Relaxed structures from a DFT study of Pb on Si's site at the Lomer edge dislocation in Si (Fd-3m)

They can include metastable forms and reference structures, such as a clean host or a free molecule. Learned potentials proposed many of the starting structures, and made any amorphous part.

The defect in the dipole's cell (PbSi559), relaxed in r2SCAN:
560
Lattice="19.118 -19.3038 -1.9265 19.1181 19.3038 1.9234 0 0 15.3992" pbc="T T T"
Si 19.198 -17.252 -0.001
Si 21.217 -15.871 -0.001
Si 17.388 -15.847 -0.001
Si 23.493 -11.765 0.018
Si 15.87 -11.714 0.019
Si 19.629 -11.748 -0.005
Si 12.122 -11.559 0
Si 17.754 -10.363 0.024
Si 21.583 -10.389 0.024
Si 25.458 -10.372 0
Si 10.192 -10.292 -0.001
Si 14.046 -10.297 0
Si 8.272 -6.472 -0.001
Si 12.112 -6.471 -0.001
Si 15.826 -6.311 0.001
Si 23.396 -6.17 0
Si 27.354 -6.033 -0.002
Si 31.278 -6.034 -0.002
Si 10.192 -5.237 0
Si 6.49 -5.023 0
Si 13.898 -5.022 -0.002
Si 17.539 -4.767 0.03
Si 21.416 -4.763 0.027
Si 25.287 -4.739 -0.002
Si 33.339 -4.739 -0.002
Si 29.314 -4.57 -0.002
Si 9.003 -1.247 -0.001
Si 11.384 -1.244 -0.001
Si 5.412 -0.767 0
Si 14.971 -0.755 -0.001
Si 1.54 -0.711 0
Si 18.847 -0.702 0.001
Si 22.723 -0.661 -0.001
Si 35.903 -0.668 -0.003
Si 26.662 -0.543 -0.002
Si 31.96 -0.545 -0.003
Si 19.513 -6.057 0.179
Si 18.849 -18.595 1.924
Si 17.578 -14.492 1.925
Si 21.396 -14.502 1.925
Si 23.41 -13.159 1.936
Si 19.532 -13.112 1.923
Si 15.809 -13.018 1.94
Si 10.193 -9.011 1.924
Si 14.047 -9.011 1.924
Si 17.777 -8.982 1.921
Si 21.554 -8.952 1.92
Si 25.453 -8.935 1.923
Si 29.315 -8.925 1.923
Si 8.262 -7.747 1.924
Si 12.125 -7.746 1.923
Si 15.888 -7.621 1.926
Si 23.473 -7.568 1.926
Si 27.378 -7.481 1.923
Si 10.192 -3.992 1.925
Si 6.582 -3.723 1.925
Si 13.805 -3.718 1.923
Si 17.363 -3.422 1.947
Si 21.236 -3.399 1.942
Si 25.165 -3.337 1.924
Si 33.464 -3.342 1.923
Si 29.315 -3.108 1.923
Si 8.504 -2.478 1.924
Si 11.88 -2.477 1.924
Si 4.987 -2.099 1.925
Si 15.382 -2.073 1.936
Si 19.196 -2.043 1.927
Si 23.072 -1.992 1.937
Si 35.57 -2.021 1.922
Si 27.059 -1.891 1.923
Si 31.569 -1.895 1.922
Si 7.942 1.892 1.924
Si 12.446 1.899 1.924
Si 3.94 2.018 1.925
Si 16.45 2.026 1.924
Si 20.309 2.06 1.924
Si 24.105 2.104 1.923
Si 34.519 2.096 1.922
Si 27.621 2.48 1.921
Si 30.997 2.474 1.923
Si 10.195 3.112 1.924
Si 6.048 3.338 1.925
Si 14.343 3.345 1.924
Si 18.291 3.441 1.924
Si 22.118 3.465 1.924
Si 25.701 3.727 1.922
Si 32.919 3.716 1.923
Si 29.311 3.992 1.922
Si 8.264 7.481 1.926
Si 12.135 7.484 1.924
Si 16.039 7.572 1.924
Si 19.88 7.565 1.923
Si 23.612 7.626 1.922
Si 27.379 7.749 1.922
Si 10.2 8.927 1.924
Si 14.061 8.936 1.924
Si 17.956 8.958 1.924
Si 21.723 8.987 1.923
Si 25.455 9.012 1.923
Si 23.68 12.994 1.923
Si 16.113 13.138 1.924
Si 19.976 13.11 1.924
Si 18.113 14.498 1.924
Si 21.928 14.488 1.924
Si 19.623 -7.557 1.97
Si 19.199 -17.254 3.85
Si 21.216 -15.871 3.849
Si 17.39 -15.847 3.849
Si 15.89 -11.684 3.849
Si 19.627 -11.741 3.846
Si 23.471 -11.737 3.847
Si 12.125 -11.558 3.849
Si 25.45 -10.37 3.848
Si 10.195 -10.291 3.849
Si 14.048 -10.295 3.849
Si 17.78 -10.321 3.846
Si 21.552 -10.347 3.845
Si 8.273 -6.472 3.849
Si 12.115 -6.471 3.848
Si 15.824 -6.307 3.85
Si 23.396 -6.163 3.849
Si 27.351 -6.033 3.848
Si 31.275 -6.034 3.847
Si 10.194 -5.238 3.849
Si 6.49 -5.024 3.849
Si 13.896 -5.019 3.848
Si 21.395 -4.799 3.849
Si 25.289 -4.736 3.848
Si 33.338 -4.74 3.847
Si 29.313 -4.57 3.847
Si 9.002 -1.247 3.849
Si 11.383 -1.243 3.849
Si 5.412 -0.767 3.85
Si 35.903 -0.668 3.847
Si 26.663 -0.541 3.848
Si 31.96 -0.545 3.847
Si 7.547 0.543 3.85
Si 34.095 0.764 3.847
Si 28.119 1.248 3.847
Si 30.5 1.242 3.848
Si 10.196 4.573 3.849
Si 14.219 4.743 3.849
Si 18.112 4.812 3.848
Si 21.929 4.822 3.848
Si 25.609 5.03 3.846
Si 29.309 5.237 3.848
Si 12.158 6.037 3.849
Si 16.11 6.17 3.849
Si 19.976 6.199 3.848
Si 23.68 6.315 3.847
Si 27.392 6.476 3.847
Si 31.23 6.469 3.848
Si 17.956 10.349 3.849
Si 21.724 10.322 3.848
Si 25.456 10.295 3.848
Si 14.059 10.371 3.849
Si 16.039 11.735 3.849
Si 19.879 11.743 3.848
Si 23.613 11.682 3.848
Si 12.133 11.822 3.849
Si 22.118 15.843 3.849
Si 18.292 15.868 3.849
Si 20.309 17.25 3.848
Si 19.528 -6.188 3.873
Si 17.572 -4.808 3.852
Si 1.54 -0.711 3.85
Si 14.963 -0.747 3.857
Si 18.848 -0.699 3.851
Si 22.729 -0.646 3.857
Si 12.832 0.554 3.852
Si 3.605 0.665 3.85
Si 16.781 0.676 3.85
Si 20.657 0.72 3.85
Si 24.536 0.781 3.854
Si 6.181 4.725 3.856
Si 33.001 5.006 3.855
Si 8.236 6.033 3.85
Si 18.849 -18.598 5.773
Si 17.578 -14.488 5.773
Si 21.394 -14.498 5.772
Si 19.53 -13.109 5.772
Si 23.397 -13.138 5.772
Si 15.823 -12.996 5.773
Si 10.195 -9.01 5.774
Si 14.05 -9.009 5.773
Si 17.782 -8.984 5.773
Si 21.552 -8.956 5.772
Si 25.449 -8.933 5.772
Si 29.313 -8.925 5.772
Si 8.263 -7.747 5.774
Si 12.127 -7.745 5.774
Si 15.893 -7.622 5.773
Si 19.628 -7.562 5.774
Si 23.469 -7.568 5.772
Si 27.376 -7.481 5.772
Si 10.194 -3.993 5.773
Si 6.583 -3.724 5.774
Si 13.804 -3.718 5.773
Si 17.384 -3.45 5.773
Si 21.217 -3.428 5.773
Si 25.163 -3.337 5.772
Si 33.464 -3.343 5.772
Si 29.314 -3.109 5.772
Si 8.505 -2.481 5.773
Si 11.881 -2.477 5.774
Si 4.987 -2.1 5.774
Si 15.395 -2.089 5.773
Si 19.196 -2.047 5.773
Si 23.058 -2.011 5.773
Si 35.569 -2.022 5.771
Si 27.057 -1.891 5.772
Si 31.568 -1.896 5.772
Si 7.944 1.889 5.777
Si 12.441 1.904 5.774
Si 3.94 2.018 5.776
Si 16.449 2.03 5.773
Si 20.309 2.064 5.773
Si 24.11 2.116 5.773
Si 34.52 2.096 5.773
Si 27.62 2.481 5.772
Si 30.994 2.47 5.776
Si 10.193 3.113 5.775
Si 6.05 3.333 5.779
Si 14.341 3.347 5.774
Si 18.291 3.444 5.774
Si 22.118 3.469 5.774
Si 25.705 3.736 5.773
Si 32.915 3.71 5.779
Si 29.312 3.992 5.773
Si 8.259 7.483 5.774
Si 12.132 7.485 5.774
Si 16.038 7.572 5.774
Si 19.88 7.566 5.773
Si 23.613 7.627 5.773
Si 27.381 7.75 5.773
Si 10.195 8.928 5.774
Si 14.058 8.936 5.774
Si 17.956 8.958 5.774
Si 21.724 8.987 5.773
Si 25.457 9.012 5.773
Si 23.681 12.994 5.772
Si 16.112 13.137 5.774
Si 19.976 13.109 5.773
Si 18.113 14.497 5.773
Si 21.928 14.487 5.773
Si 19.199 -17.254 7.696
Si 21.216 -15.871 7.695
Si 17.39 -15.847 7.696
Si 15.89 -11.684 7.697
Si 19.627 -11.741 7.698
Si 23.471 -11.737 7.697
Si 12.125 -11.558 7.698
Si 25.45 -10.37 7.697
Si 10.195 -10.29 7.699
Si 14.048 -10.294 7.698
Si 17.78 -10.321 7.698
Si 21.552 -10.347 7.698
Si 8.274 -6.472 7.699
Si 12.116 -6.47 7.699
Si 15.824 -6.307 7.697
Si 19.528 -6.189 7.675
Si 23.396 -6.163 7.696
Si 27.351 -6.033 7.697
Si 31.275 -6.034 7.697
Si 10.194 -5.238 7.699
Si 6.49 -5.024 7.699
Si 13.897 -5.019 7.698
Si 17.573 -4.808 7.695
Si 21.395 -4.8 7.697
Si 25.288 -4.736 7.696
Si 33.338 -4.74 7.697
Si 29.313 -4.57 7.697
Si 9.003 -1.25 7.698
Si 11.384 -1.244 7.699
Si 5.412 -0.768 7.699
Si 1.541 -0.713 7.699
Si 14.962 -0.747 7.689
Si 18.847 -0.7 7.696
Si 35.904 -0.67 7.696
Si 22.729 -0.646 7.689
Si 26.661 -0.542 7.697
Si 31.96 -0.547 7.697
Si 7.549 0.538 7.699
Si 12.832 0.553 7.695
Si 3.605 0.664 7.699
Si 16.78 0.675 7.696
Si 20.657 0.72 7.695
Si 24.536 0.782 7.692
Si 34.096 0.762 7.696
Si 28.116 1.246 7.696
Si 30.495 1.236 7.698
Si 10.194 4.574 7.699
Si 6.172 4.738 7.699
Si 14.218 4.744 7.699
Si 18.112 4.812 7.699
Si 21.929 4.823 7.699
Si 25.61 5.031 7.7
Si 33.013 5.02 7.697
Si 29.311 5.238 7.698
Si 8.233 6.035 7.699
Si 12.156 6.038 7.699
Si 16.11 6.171 7.699
Si 19.976 6.2 7.699
Si 23.681 6.316 7.698
Si 27.393 6.476 7.699
Si 31.232 6.471 7.697
Si 17.956 10.349 7.699
Si 21.724 10.322 7.698
Si 25.457 10.295 7.698
Si 14.058 10.371 7.699
Si 16.038 11.735 7.699
Si 19.879 11.742 7.698
Si 23.613 11.682 7.697
Si 12.131 11.822 7.699
Si 22.118 15.842 7.698
Si 18.292 15.867 7.698
Si 20.309 17.249 7.698
Si 18.849 -18.596 9.622
Si 17.577 -14.492 9.62
Si 21.396 -14.502 9.62
Si 23.41 -13.158 9.609
Si 19.532 -13.112 9.621
Si 15.809 -13.017 9.608
Si 10.194 -9.01 9.624
Si 14.047 -9.011 9.623
Si 17.777 -8.983 9.623
Si 21.554 -8.952 9.623
Si 25.452 -8.935 9.622
Si 29.314 -8.925 9.622
Si 8.262 -7.746 9.624
Si 12.125 -7.746 9.624
Si 15.888 -7.622 9.62
Si 19.622 -7.558 9.579
Si 23.473 -7.568 9.619
Si 27.378 -7.481 9.622
Si 10.193 -3.993 9.623
Si 6.582 -3.723 9.624
Si 13.805 -3.717 9.623
Si 17.362 -3.422 9.6
Si 21.237 -3.4 9.604
Si 25.165 -3.337 9.62
Si 33.464 -3.343 9.622
Si 29.315 -3.108 9.622
Si 8.504 -2.48 9.624
Si 11.881 -2.478 9.624
Si 4.987 -2.1 9.624
Si 15.382 -2.073 9.61
Si 19.196 -2.043 9.619
Si 23.072 -1.992 9.608
Si 35.57 -2.022 9.622
Si 27.059 -1.892 9.622
Si 31.569 -1.896 9.622
Si 7.944 1.889 9.621
Si 12.446 1.899 9.623
Si 3.94 2.018 9.623
Si 16.449 2.026 9.622
Si 20.308 2.06 9.622
Si 24.105 2.104 9.623
Si 34.52 2.096 9.62
Si 27.62 2.479 9.621
Si 30.994 2.47 9.619
Si 10.195 3.111 9.623
Si 6.05 3.333 9.619
Si 14.343 3.345 9.623
Si 18.29 3.441 9.623
Si 22.118 3.465 9.623
Si 25.701 3.727 9.623
Si 32.915 3.711 9.615
Si 29.311 3.991 9.621
Si 8.259 7.483 9.623
Si 12.132 7.485 9.624
Si 16.038 7.572 9.624
Si 19.88 7.566 9.624
Si 23.613 7.627 9.623
Si 27.382 7.75 9.623
Si 10.195 8.928 9.624
Si 14.058 8.936 9.624
Si 17.956 8.958 9.624
Si 21.724 8.987 9.623
Si 25.457 9.012 9.623
Si 23.681 12.994 9.622
Si 16.112 13.137 9.624
Si 19.976 13.109 9.623
Si 18.113 14.497 9.623
Si 21.928 14.487 9.623
Si 19.512 -6.058 11.37
Si 19.198 -17.252 11.547
Si 21.217 -15.871 11.546
Si 17.388 -15.847 11.546
Si 23.493 -11.765 11.528
Si 15.87 -11.714 11.528
Si 19.629 -11.749 11.549
Si 12.122 -11.559 11.546
Si 17.754 -10.363 11.521
Si 21.582 -10.388 11.52
Si 25.458 -10.372 11.545
Si 10.191 -10.292 11.548
Si 14.046 -10.297 11.547
Si 8.272 -6.472 11.549
Si 12.113 -6.471 11.548
Si 15.826 -6.311 11.546
Si 23.395 -6.17 11.544
Si 27.354 -6.033 11.547
Si 31.278 -6.034 11.547
Si 10.193 -5.237 11.548
Si 6.489 -5.023 11.549
Si 13.898 -5.022 11.548
Si 17.54 -4.768 11.516
Si 21.415 -4.764 11.518
Si 25.286 -4.739 11.546
Si 33.339 -4.739 11.547
Si 29.315 -4.57 11.546
Si 9.003 -1.247 11.548
Si 11.384 -1.244 11.549
Si 5.412 -0.768 11.549
Si 14.971 -0.755 11.547
Si 1.54 -0.711 11.549
Si 18.847 -0.702 11.546
Si 22.722 -0.662 11.547
Si 35.903 -0.668 11.546
Si 26.662 -0.543 11.547
Si 31.96 -0.546 11.547
Si 7.547 0.542 11.548
Si 12.838 0.549 11.549
Si 3.605 0.665 11.548
Si 16.782 0.674 11.547
Si 20.657 0.716 11.546
Si 24.53 0.771 11.548
Si 34.095 0.764 11.546
Si 28.118 1.246 11.546
Si 30.499 1.241 11.547
Si 10.197 4.572 11.548
Si 6.181 4.726 11.541
Si 14.219 4.742 11.548
Si 18.112 4.81 11.548
Si 21.928 4.82 11.548
Si 25.607 5.027 11.547
Si 33.002 5.007 11.539
Si 29.309 5.237 11.546
Si 8.236 6.033 11.547
Si 12.158 6.037 11.548
Si 16.111 6.169 11.548
Si 19.976 6.198 11.548
Si 23.68 6.314 11.547
Si 27.39 6.474 11.547
Si 31.23 6.469 11.545
Si 17.956 10.349 11.549
Si 21.723 10.322 11.548
Si 25.456 10.295 11.548
Si 14.059 10.371 11.549
Si 16.039 11.735 11.549
Si 19.879 11.743 11.548
Si 23.613 11.682 11.547
Si 12.133 11.822 11.549
Si 22.118 15.843 11.548
Si 18.292 15.867 11.548
Si 20.309 17.249 11.548
Si 18.849 -18.595 13.473
Si 17.576 -14.492 13.472
Si 21.397 -14.502 13.472
Si 19.531 -13.117 13.472
Si 23.401 -13.144 13.472
Si 15.82 -13.002 13.473
Si 17.617 -9.114 13.472
Si 21.733 -9.089 13.472
Si 10.175 -9.013 13.473
Si 14.011 -9.011 13.473
Si 25.495 -8.934 13.472
Si 29.333 -8.925 13.472
Si 8.25 -7.745 13.474
Si 12.097 -7.746 13.473
Si 15.847 -7.627 13.473
Si 23.527 -7.576 13.472
Pb 19.644 -7.548 13.476
Si 27.406 -7.481 13.472
Si 10.194 -3.992 13.473
Si 6.583 -3.723 13.474
Si 13.805 -3.72 13.473
Si 17.386 -3.445 13.472
Si 21.208 -3.432 13.472
Si 25.16 -3.341 13.472
Si 33.464 -3.342 13.472
Si 29.313 -3.109 13.472
Si 8.505 -2.479 13.473
Si 11.882 -2.477 13.473
Si 4.987 -2.099 13.474
Si 15.395 -2.09 13.473
Si 19.197 -2.042 13.473
Si 23.052 -2.018 13.472
Si 35.57 -2.021 13.471
Si 27.055 -1.894 13.472
Si 31.568 -1.895 13.472
Si 7.942 1.891 13.473
Si 12.446 1.899 13.473
Si 3.94 2.018 13.473
Si 16.45 2.026 13.473
Si 20.309 2.058 13.473
Si 24.105 2.104 13.473
Si 34.519 2.096 13.471
Si 27.621 2.48 13.471
Si 30.997 2.474 13.472
Si 10.195 3.111 13.473
Si 6.048 3.338 13.472
Si 14.343 3.345 13.473
Si 18.291 3.44 13.473
Si 22.118 3.464 13.473
Si 25.701 3.727 13.472
Si 32.919 3.716 13.471
Si 29.311 3.992 13.472
Si 8.265 7.481 13.472
Si 12.135 7.484 13.473
Si 16.039 7.571 13.473
Si 19.88 7.565 13.473
Si 23.612 7.626 13.472
Si 27.379 7.748 13.471
Si 10.201 8.928 13.473
Si 14.061 8.936 13.473
Si 17.957 8.958 13.473
Si 21.723 8.987 13.472
Si 25.455 9.011 13.472
Si 23.68 12.994 13.472
Si 16.113 13.138 13.473
Si 19.976 13.109 13.473
Si 18.113 14.498 13.473
Si 21.928 14.488 13.473
Si 7.547 0.543 15.398
Si 12.838 0.549 15.398
Si 3.605 0.666 15.399
Si 16.782 0.674 15.398
Si 20.658 0.716 15.399
Si 24.53 0.771 15.397
Si 34.095 0.764 15.396
Si 28.118 1.246 15.396
Si 30.5 1.242 15.397
Si 10.196 4.573 15.398
Si 6.175 4.734 15.398
Si 14.219 4.742 15.398
Si 18.113 4.81 15.398
Si 21.929 4.82 15.398
Si 25.608 5.027 15.397
Si 33.011 5.017 15.396
Si 29.311 5.238 15.397
Si 8.235 6.035 15.398
Si 12.158 6.037 15.398
Si 16.111 6.17 15.398
Si 19.977 6.198 15.398
Si 23.68 6.314 15.397
Si 27.392 6.474 15.397
Si 31.232 6.472 15.396
Si 17.958 10.348 15.398
Si 21.721 10.322 15.397
Si 25.449 10.294 15.397
Si 14.066 10.371 15.398
Si 16.043 11.735 15.398
Si 19.879 11.743 15.398
Si 23.609 11.683 15.397
Si 12.145 11.822 15.399
Si 22.118 15.843 15.398
Si 18.292 15.868 15.398
Si 20.309 17.25 15.398
